Relaxed surfaces of NaCrP2O7 (C2)

Miller indices refer to the conventional cell with roughly a = 6.7 Å, b = 8.2 Å, c = 4.5 Å, beta = 104.0°. A slab's termination, or an adsorbate's site, needn't be the most stable one. Unless it was free, the lattice is the bulk crystal's, which may come from another functional.

A (100) slab (8 Cr, 8 Na, 56 O and 16 P atoms), relaxed in r2SCAN+U:
88
Lattice="8.1981 0 0 0 8.9406 0 0 0 29.236" pbc="T T F"
O 6.335 1.491 7.272
O 6.342 5.972 7.268
Na 5.732 3.684 7.366
Na 5.672 8.148 7.435
P 7.036 1.389 8.603
P 7.042 5.863 8.6
O 0.151 2.143 8.741
O 0.157 6.617 8.743
O 7.261 4.406 8.972
O 7.253 8.874 8.985
O 5.927 1.973 9.628
O 5.932 6.442 9.626
Cr 0.495 3.55 10.031
Cr 0.495 8.022 10.035
O 2.114 2.668 10.583
O 2.116 7.141 10.586
O 0.977 0.553 11.222
P 6.064 2.331 11.195
O 0.979 5.022 11.218
P 6.066 6.8 11.195
O 7.455 2.979 11.323
O 7.457 7.446 11.326
O 4.897 7.706 11.448
O 4.894 3.234 11.452
P 2.054 1.556 11.622
P 2.055 6.025 11.621
O 3.376 0.96 11.958
O 6.092 1.051 12.006
O 3.377 5.43 11.958
O 6.091 5.521 12.005
O 1.42 2.209 12.957
Cr 4.729 4.459 12.971
O 1.42 6.675 12.958
Cr 4.729 8.928 12.97
Na 7.866 0.216 13.059
Na 7.867 4.685 13.057
O 6.168 3.387 13.857
O 6.168 7.856 13.855
O 3.321 3.519 14.066
O 3.321 7.987 14.064
P 1.979 2.867 14.318
P 1.979 7.336 14.317
O 4.99 1.251 14.498
O 4.991 5.721 14.499
O 0.891 3.865 14.683
O 0.892 8.335 14.681
P 6.078 2.248 14.863
P 6.078 6.72 14.863
O 7.42 1.597 15.114
O 7.42 6.069 15.117
O 2.069 1.729 15.324
O 2.069 6.2 15.326
Na 3.768 0.43 16.123
Na 3.767 4.9 16.121
Cr 0.63 0.657 16.209
O 5.52 2.906 16.223
Cr 0.63 5.128 16.211
O 5.519 7.382 16.222
O 1.993 4.064 17.174
O 7.475 4.156 17.222
O 1.992 8.536 17.175
O 7.476 8.626 17.223
P 6.153 3.56 17.559
P 6.154 8.031 17.559
O 0.795 1.881 17.728
O 0.798 6.351 17.732
O 3.355 2.137 17.857
O 3.358 6.611 17.854
O 5.079 0.094 17.963
P 1.965 2.785 17.985
O 5.076 4.563 17.958
P 1.967 7.257 17.985
O 6.214 2.448 18.597
O 6.215 6.916 18.594
Cr 4.594 1.565 19.149
Cr 4.594 6.034 19.145
O 1.828 3.143 19.553
O 1.833 7.614 19.554
O 3.161 0.71 20.208
O 3.154 5.182 20.195
O 4.25 2.972 20.439
O 4.256 7.439 20.437
P 2.937 3.727 20.577
P 2.943 8.193 20.58
Na 1.572 5.909 21.746
Na 1.633 1.432 21.814
O 2.236 3.625 21.908
O 2.243 8.084 21.912

A (11-1) slab (6 Cr, 6 Na, 42 O and 12 P atoms), relaxed in r2SCAN+U with the first 24 atoms held:
66
Lattice="6.4642 0 0 -2.734 10.1717 0 0 0 26.5764" pbc="T T F"
O 0.76 0.843 11.542
O -0.607 5.929 11.542
O 3.439 3.237 11.945
O 2.072 8.323 11.945
P 0.484 4.976 12.013
P -0.883 10.062 12.013
Na 5.248 0.266 12.276
Na 3.881 5.352 12.276
O 3.085 0.633 12.504
O 1.718 5.719 12.504
O -0.189 4.334 13.333
O -1.556 9.42 13.333
O 5.248 2.066 13.551
O 3.881 7.152 13.551
Cr 3.265 2.253 13.653
Cr 1.898 7.339 13.653
O 1.266 2.317 13.938
O -0.101 7.403 13.938
P -0.101 2.929 14.125
P -1.468 8.015 14.125
O 3.446 4.012 14.632
O 2.079 9.098 14.632
O 3.393 0.967 15.153
O 2.026 6.053 15.153
O 4.334 4.115 7.36
O 2.967 9.201 7.36
Na 2.184 3.624 7.779
Na 0.817 8.709 7.778
P 5.211 4.401 8.523
P 3.844 9.487 8.523
O -0.019 3.469 8.634
O -1.386 8.555 8.634
O 0.545 0.766 8.697
O -0.822 5.852 8.697
O 2.561 2.299 9.745
O 1.194 7.385 9.745
O 4.277 4.154 9.865
O 2.91 9.24 9.865
Cr 0.495 2.161 10.033
Cr -0.872 7.247 10.033
O 4.994 1.858 10.456
P 3.787 2.788 10.511
O 3.627 6.944 10.456
P 2.42 7.874 10.511
O 0.785 3.802 11.151
O -0.582 8.888 11.151
O -0.403 3.33 15.592
O -1.77 8.416 15.592
Na 1.321 0.519 15.732
P 2.975 4.994 15.665
Na -0.046 5.605 15.732
P 1.608 10.08 15.665
O 5.582 0.58 16.353
O 4.215 5.666 16.353
O 2.136 4.284 16.785
O 0.769 9.37 16.785
Cr 5.666 2.294 17.122
Cr 4.299 7.379 17.122
O 1.199 2.09 17.413
O -0.168 7.176 17.413
O 3.798 2.523 17.532
O 2.431 7.609 17.532
P 2.358 3.049 17.875
P 0.991 8.135 17.875
O 2.208 3.585 19.221
O 0.841 8.671 19.221

A (021) slab (4 Cr, 4 Na, 28 O and 8 P atoms, net moment 0.7 μB), relaxed in r2SCAN+U with the first 20 atoms held:
44
Lattice="6.4642 0 0 2.4646 6.1363 0 0 0 27.1551" pbc="T T F"
O 5.08 4.825 11.377
Cr 3.097 4.915 11.57
P 4.315 1.946 11.846
O 7.562 4.799 11.838
O 3.225 2.993 12.026
Na 1.248 2.095 12.28
P 6.195 5.184 12.349
O 3.642 0.65 12.535
O 5.549 2.258 12.68
O 3.278 5.762 13.395
O 5.904 4.692 13.76
O 1.248 2.801 14.37
Cr 5.73 2.891 14.562
O 3.731 2.775 14.83
P 2.948 6.058 14.838
O 5.857 0.969 15.018
Na 3.881 0.071 15.272
P 2.363 3.16 15.341
O 2.275 4.762 15.528
O 1.718 0.234 15.673
O 2.639 3.28 7.516
O 6.371 0.752 8.421
O 7.173 4.702 8.549
P 1.948 3.753 8.726
O 2.431 0.38 8.817
Cr 4.49 0.428 8.898
Na 5.008 3.99 8.946
P 1.113 0.954 9.342
O 1.245 2.539 9.537
O 2.931 4.349 9.731
O 4.598 1.67 10.37
O 0.786 0.558 10.78
O 5.775 3.84 16.306
O 2.094 2.653 16.753
O 3.932 0.724 17.425
Cr 1.951 0.831 17.435
O 6.472 0.936 17.795
P 5.577 4.036 17.817
O 4.497 5.138 18.099
P 5.064 1.199 18.381
O 4.773 2.774 18.408
O 6.837 4.163 18.577
Na 2.364 4.817 19.094
O 4.972 0.639 19.751

A (22-1) slab (10 Cr, 10 Na, 70 O and 20 P atoms, net moment 0.5 μB), relaxed in r2SCAN+U with the first 54 atoms held:
110
Lattice="9.9967 0 0 3.1874 10.0388 0 0 0 28.9728" pbc="T T F"
Na 9.779 4.994 12.037
Na 11.373 10.013 12.037
O 9.75 1.5 12.1
O 3.371 4.503 12.141
O 11.343 6.52 12.1
O 4.965 9.522 12.141
O 6.483 2.198 12.239
O 8.077 7.218 12.239
O 6.191 4.731 12.465
O 7.785 9.751 12.465
O 3.217 2.096 12.943
O 4.811 7.116 12.943
O 1.182 3.588 13.003
O 8.381 3.613 13.039
O 2.775 8.608 13.003
O 9.974 8.633 13.039
P 2.701 3.523 13.074
P 6.862 3.525 13.078
P 4.294 8.542 13.074
P 8.455 8.545 13.078
Cr 9.779 2.44 13.841
Cr 11.373 7.46 13.841
Na 4.781 1.646 14.403
Na 6.375 6.666 14.403
O 8.37 1.155 14.507
O 6.345 3.172 14.466
O 9.963 6.175 14.507
O 7.939 8.192 14.466
O 3.079 3.87 14.605
O 4.672 8.89 14.605
O 1.193 1.384 14.83
O 2.786 6.403 14.83
O 9.809 3.768 15.309
O 11.403 8.788 15.309
P 1.863 0.178 15.443
O 6.18 0.241 15.369
P 7.699 0.175 15.439
O 3.382 0.266 15.405
P 3.457 5.197 15.443
P 9.293 5.194 15.439
O 4.976 5.285 15.405
O 7.774 5.26 15.369
Cr 6.375 4.112 16.207
Cr 7.968 9.132 16.207
Na 1.376 3.318 16.768
O 2.94 4.844 16.831
Na 2.97 8.337 16.768
O 4.534 9.864 16.831
O 4.965 2.827 16.873
O 6.559 7.847 16.873
O 8.077 0.523 16.97
O 9.671 5.542 16.97
O 7.785 3.056 17.196
O 9.378 8.075 17.196
Na 10.886 3.176 7.227
O 10.258 0.89 7.301
O 11.772 5.64 7.323
Na 12.394 8.039 7.327
O 10.138 7.396 8.036
O 11.243 9.922 8.019
O 8.453 2.417 8.111
O 9.526 4.891 8.105
P 9.071 1.01 8.201
P 10.626 5.961 8.236
Cr 9.913 8.967 9.228
Cr 8.335 3.914 9.316
O 9.569 0.836 9.75
O 11.129 5.838 9.774
O 8.202 8.123 9.912
O 6.615 3.158 9.953
O 6.708 0.621 10.339
O 9.837 3.268 10.299
O 11.503 8.277 10.277
O 8.275 5.596 10.384
O 3.393 6.664 10.544
O 1.796 1.714 10.564
O 4.536 1.843 10.606
O 6.123 6.848 10.608
P 6.052 1.942 10.692
P 10.289 1.86 10.733
P 7.64 6.949 10.692
P 11.891 6.882 10.733
Cr 3.179 0.786 11.589
Cr 4.771 5.797 11.588
O 4.77 0.41 17.728
O 6.364 5.43 17.728
P 8.369 1.848 17.909
P 4.364 1.87 17.89
O 2.799 1.999 17.853
O 9.933 1.967 17.918
P 5.958 6.889 17.89
P 9.963 6.867 17.909
O 4.393 7.018 17.854
O 11.527 6.986 17.918
Cr 1.439 0.803 18.456
Cr 3.032 5.822 18.456
O 7.828 1.476 19.233
O 9.422 6.496 19.233
O 4.814 2.273 19.328
O 6.408 7.292 19.328
O 3.601 4.518 19.567
O 5.195 9.537 19.567
Na 6.054 0.314 20.045
Na 7.648 5.334 20.045
P 4.543 3.55 20.401
P 6.136 8.569 20.401
O 5.877 4.158 20.603
O 7.47 9.177 20.604
O 3.781 2.947 21.51
O 5.374 7.966 21.51
